Relaxed crystal structures

Pb2CrO4 (P42/mbc), relaxed in r2SCAN:
{"group": "P4_2/mbc", "cell": {"a": 8.527, "c": 5.979}, "sites": [["Cr", "4d", 0, 0.5, 0.25], ["Pb", "8h", 0.1438, 0.1567, 0], ["O", "8g", 0.3413, 0.8413, 0.25], ["O", "8h", 0.0944, 0.6141, 0]]}

Bi2CuO4 (P42/mbc), relaxed in r2SCAN:
{"group": "P4_2/mbc", "cell": {"a": 8.87, "c": 5.97}, "sites": [["Cu", "4d", 0, 0.5, 0.25], ["Bi", "8h", 0.1846, 0.1463, 0], ["O", "8g", 0.3088, 0.8088, 0.25], ["O", "8h", 0.0838, 0.6222, 0]]}

Tl2PuO4 (Pbam), relaxed in r2SCAN:
{"group": "Pbam", "cell": {"a": 7.208, "b": 10.156, "c": 3.489}, "sites": [["Tl", "4g", 0.0489, 0.3245, 0], ["Pu", "2b", 0, 0, 0.5], ["O", "4g", 0.1518, 0.0753, 0], ["O", "4h", 0.1429, 0.845, 0.5]]}

Tl2UO4 (Pbam), no spin, relaxed in r2SCAN:
{"group": "Pbam", "cell": {"a": 7.274, "b": 10.349, "c": 7.047}, "sites": [["U", "4f", 0, 0.5, 0.25], ["Tl", "4g", 0.0019, 0.1763, 0], ["Tl", "4h", 0.9194, 0.1741, 0.5], ["O", "8i", 0.3623, 0.8407, 0.25], ["O", "4g", 0.1476, 0.572, 0], ["O", "4h", 0.3492, 0.0688, 0.5]]}

Pb2VO4 (P42/mbc), relaxed in r2SCAN:
{"group": "P4_2/mbc", "cell": {"a": 8.555, "c": 6.053}, "sites": [["V", "4d", 0, 0.5, 0.25], ["Pb", "8h", 0.1461, 0.1565, 0], ["O", "8g", 0.3439, 0.8439, 0.25], ["O", "8h", 0.092, 0.6201, 0]]}

PbMnO3 (R-3), relaxed in r2SCAN:
{"group": "R-3", "cell": {"a": 4.996, "c": 21.903}, "sites": [["Pb", "6c", 0, 0, 0.3982], ["Mn", "6c", 0, 0, 0.1667], ["O", "18f", 0.3333, 0.0422, 0.2145]]}
